Relaxed point defects in ScInTe3 (Pnma)

Each is one defect in a periodic cell, named by the atoms that it adds and removes. Nearby atoms may have rearranged, and its site needn't be the most stable one. Unless it was free, the lattice is the bulk crystal's, which may come from another functional.

One interstitial H atom (HIn12Sc12Te36, charge +1), loosely relaxed in r2SCAN:
61
Lattice="11.5964 0 0 0 12.8749 0 0 0 14.2231" pbc="T T T"
Te 10.766 3.209 1.337
Te 10.771 7.508 1.326
Te 10.762 11.807 1.338
Te 3.214 3.221 1.401
Te 3.209 7.512 1.396
Te 3.214 11.797 1.404
Sc 1.244 1.071 1.616
Sc 1.238 5.365 1.627
Sc 1.235 9.656 1.626
Te 6.698 1.07 2.517
Te 6.715 5.355 2.475
Te 6.714 9.656 2.476
In 8.48 3.205 2.927
In 8.476 7.504 2.888
In 8.475 11.803 2.928
In 2.675 3.23 4.139
In 2.669 7.507 4.138
In 2.67 11.786 4.143
Te 0.927 1.074 4.574
Te 0.903 5.365 4.567
Te 0.901 9.651 4.568
Sc 7.004 1.066 5.448
Sc 7.03 5.372 5.403
Sc 7.027 9.635 5.403
Te 9.01 7.506 5.629
Te 4.956 3.242 5.74
Te 8.976 3.208 5.681
Te 4.944 7.505 5.743
Te 4.954 11.769 5.741
Te 8.976 11.797 5.68
Te 6.495 1.074 8.448
Te 6.702 5.454 8.409
Te 6.699 9.567 8.411
Te 2.772 1.078 8.51
Te 2.552 5.374 8.522
Te 2.555 9.649 8.512
H 1.141 1.094 8.722
Sc 4.665 3.456 8.706
Sc 4.546 7.51 8.711
Sc 4.668 11.567 8.705
Te 10.571 3.155 9.633
Te 10.72 7.506 9.637
Te 10.567 11.847 9.638
In 8.737 1.068 10.121
In 8.942 5.388 10.08
In 8.937 9.62 10.086
In 3.089 5.381 11.28
In 3.083 9.647 11.271
In 3.247 1.077 11.382
Te 4.935 3.286 11.658
Te 4.866 7.512 11.661
Te 4.931 11.736 11.657
Sc 10.356 3.2 12.603
Sc 10.375 7.502 12.596
Sc 10.354 11.806 12.605
Te 0.87 1.068 12.831
Te 8.389 5.361 12.806
Te 8.387 9.642 12.81
Te 8.366 1.066 12.876
Te 0.827 5.343 12.872
Te 0.825 9.669 12.868

One interstitial H atom (HIn12Sc12Te36, charge -1), relaxed in r2SCAN:
61
Lattice="11.5964 0 0 0 12.8749 0 0 0 14.2231" pbc="T T T"
Te 10.426 11.802 1.109
Te 10.783 3.117 1.396
Te 10.785 7.61 1.396
Te 3.406 11.8 1.415
Te 3.064 3.119 1.483
Te 3.066 7.607 1.482
Sc 1.215 5.365 1.681
Sc 1.102 0.689 1.831
Sc 1.1 10.04 1.832
Te 6.598 1.135 2.528
Te 6.67 5.371 2.535
Te 6.601 9.608 2.53
H 0.904 11.799 2.671
In 8.459 3.226 2.894
In 8.46 7.512 2.893
In 8.294 11.808 2.885
In 2.628 3.215 4.21
In 2.63 7.509 4.209
In 2.746 11.801 4.162
Te 0.866 5.364 4.628
Te 0.969 1.043 4.769
Te 0.971 9.686 4.769
Sc 7.007 1.096 5.457
Sc 7.015 5.369 5.478
Sc 7.008 9.638 5.461
Te 8.986 11.804 5.582
Te 8.984 3.223 5.658
Te 8.989 7.516 5.654
Te 4.943 3.245 5.793
Te 4.94 7.49 5.797
Te 4.988 11.803 5.814
Te 6.664 1.087 8.434
Te 6.661 9.648 8.435
Te 6.685 5.369 8.484
Te 2.628 1.078 8.579
Te 2.63 5.366 8.57
Te 2.628 9.662 8.575
Sc 4.604 3.225 8.764
Sc 4.6 7.51 8.768
Sc 4.6 11.805 8.777
Te 10.698 11.8 9.505
Te 10.752 3.24 9.662
Te 10.753 7.492 9.663
In 8.968 1.108 9.973
In 8.965 9.624 9.976
In 8.961 5.368 10.096
In 3.096 1.069 11.337
In 3.132 5.368 11.323
In 3.088 9.667 11.333
Te 4.888 3.21 11.72
Te 4.885 7.525 11.72
Te 4.89 11.8 11.714
Sc 10.326 11.804 12.419
Sc 10.407 3.191 12.639
Sc 10.404 7.539 12.638
Te 8.372 1.089 12.69
Te 8.371 9.641 12.692
Te 8.44 5.363 12.84
Te 0.83 1.012 12.945
Te 0.848 5.367 12.912
Te 0.827 9.72 12.946

One interstitial H atom (HIn12Sc12Te36, atomic moments summing to 0.7 μB), loosely relaxed in r2SCAN:
61
Lattice="11.5964 0 0 0 12.8749 0 0 0 14.2231" pbc="T T T"
Te 10.772 7.508 1.33
Te 3.195 3.217 1.395
Te 10.742 3.221 1.357
Te 3.2 7.513 1.395
Te 3.192 11.807 1.394
Te 10.74 11.795 1.36
Sc 1.198 1.076 1.595
Sc 1.224 5.365 1.615
Sc 1.223 9.661 1.616
Te 6.694 1.077 2.515
Te 6.703 5.367 2.487
Te 6.701 9.653 2.484
In 8.464 3.22 2.945
In 8.474 7.51 2.889
In 8.455 11.802 2.941
In 2.666 3.226 4.134
In 2.665 7.509 4.136
In 2.66 11.797 4.133
Te 0.916 1.077 4.576
Te 0.901 5.366 4.568
Te 0.901 9.652 4.567
Sc 7.016 5.373 5.423
Sc 7.01 9.64 5.427
Sc 6.998 1.067 5.453
Te 9.006 7.51 5.624
Te 4.953 3.241 5.718
Te 8.973 3.211 5.691
Te 4.936 7.502 5.742
Te 4.951 11.77 5.71
Te 8.973 11.798 5.687
Te 6.515 1.08 8.422
Te 6.712 5.475 8.403
Te 6.705 9.565 8.406
Te 2.823 1.074 8.524
Te 2.559 5.373 8.525
Te 2.552 9.636 8.516
H 1.14 1.094 8.715
Sc 4.687 3.454 8.696
Sc 4.548 7.513 8.712
Sc 4.679 11.56 8.684
Te 10.583 3.159 9.643
Te 10.588 11.846 9.647
Te 10.755 7.498 9.655
In 8.752 1.063 10.102
In 8.949 5.391 10.083
In 8.952 9.609 10.077
In 3.111 5.36 11.28
In 3.101 9.657 11.272
In 3.251 1.064 11.419
Te 4.981 3.292 11.615
Te 4.983 11.716 11.605
Te 4.867 7.51 11.663
Sc 10.35 3.176 12.621
Sc 10.392 7.495 12.604
Sc 10.35 11.822 12.619
Te 8.399 5.36 12.812
Te 8.4 9.632 12.805
Te 0.818 1.076 12.877
Te 8.335 1.059 12.854
Te 0.832 5.331 12.872
Te 0.83 9.681 12.872
